Relaxed crystal structures

Sc3Ni2PtBi3 (I-4m2), relaxed in r2SCAN+rVV10:
{"group": "I-4m2", "cell": {"a": 4.433, "c": 18.948}, "sites": [["Pt", "2a", 0, 0, 0], ["Ni", "4e", 0, 0, 0.3315], ["Bi", "4f", 0, 0.5, 0.0893], ["Bi", "2d", 0, 0.5, 0.75], ["Sc", "4f", 0, 0.5, 0.5858], ["Sc", "2c", 0, 0.5, 0.25]]}

LiZr2Ni3Bi3 (Imm2), relaxed in r2SCAN+rVV10:
{"group": "Imm2", "cell": {"a": 4.35, "b": 13.069, "c": 6.173}, "sites": [["Li", "2a", 0, 0, 0], ["Zr", "4d", 0, 0.3316, 0.0119], ["Bi", "2a", 0, 0, 0.5036], ["Bi", "4d", 0, 0.3442, 0.5121], ["Ni", "2b", 0, 0.5, 0.2378], ["Ni", "4d", 0, 0.1736, 0.2699]]}

AcPtBi (P63mc), relaxed in r2SCAN:
{"group": "P6_3mc", "cell": {"a": 4.767, "c": 8.756}, "sites": [["Ac", "2a", 0, 0, 0], ["Pt", "2b", "1/3", "2/3", 0.2827], ["Bi", "2b", "1/3", "2/3", 0.744]]}

MgZrNi2Bi2 (I-42d), relaxed in r2SCAN+rVV10:
{"group": "I-42d", "cell": {"a": 6.194, "c": 12.386}, "sites": [["Mg", "4a", 0, 0, 0], ["Zr", "4b", 0, 0, 0.5], ["Ni", "8d", 0.2645, 0.25, 0.125], ["Bi", "8c", 0, 0, 0.2447]]}

MgTiNi2Bi2 (I-42d), relaxed in r2SCAN+rVV10:
{"group": "I-42d", "cell": {"a": 6.077, "c": 12.187}, "sites": [["Mg", "4a", 0, 0, 0], ["Ti", "4b", 0, 0, 0.5], ["Ni", "8d", 0.2715, 0.25, 0.125], ["Bi", "8c", 0, 0, 0.2455]]}

CaZrNi2Bi2 (I-42d), relaxed in r2SCAN+rVV10:
{"group": "I-42d", "cell": {"a": 6.319, "c": 12.66}, "sites": [["Ca", "4a", 0, 0, 0], ["Zr", "4b", 0, 0, 0.5], ["Ni", "8d", 0.2786, 0.25, 0.125], ["Bi", "8c", 0, 0, 0.2474]]}

LiNbNi2Bi2 (I-42d), relaxed in r2SCAN+rVV10:
{"group": "I-42d", "cell": {"a": 6.056, "c": 12.032}, "sites": [["Li", "4a", 0, 0, 0], ["Nb", "4b", 0, 0, 0.5], ["Ni", "8d", 0.2812, 0.25, 0.125], ["Bi", "8c", 0, 0, 0.2379]]}

ScNbCo2Bi2 (I-42d), relaxed in r2SCAN+rVV10:
{"group": "I-42d", "cell": {"a": 6.077, "c": 12.168}, "sites": [["Sc", "4a", 0, 0, 0], ["Nb", "4b", 0, 0, 0.5], ["Co", "8d", 0.272, 0.25, 0.125], ["Bi", "8c", 0, 0, 0.2456]]}

MgZrNi2Bi2 (P-4m2), relaxed in r2SCAN+rVV10:
{"group": "P-4m2", "cell": {"a": 4.384, "c": 6.193}, "sites": [["Mg", "1a", 0, 0, 0], ["Zr", "1c", 0.5, 0.5, 0.5], ["Ni", "2g", 0, 0.5, 0.2615], ["Bi", "1b", 0.5, 0.5, 0], ["Bi", "1d", 0, 0, 0.5]]}

MgZrNi2Bi2 (Pmn21), relaxed in r2SCAN+rVV10:
{"group": "Pmn2_1", "cell": {"a": 4.367, "b": 8.8, "c": 6.195}, "sites": [["Mg", "2a", 0, 0.1198, 0], ["Zr", "2a", 0, 0.6249, 0.015], ["Ni", "2a", 0, 0.3824, 0.269], ["Ni", "2a", 0, 0.8666, 0.2476], ["Bi", "2a", 0, 0.12, 0.5002], ["Bi", "2a", 0, 0.6333, 0.5145]]}
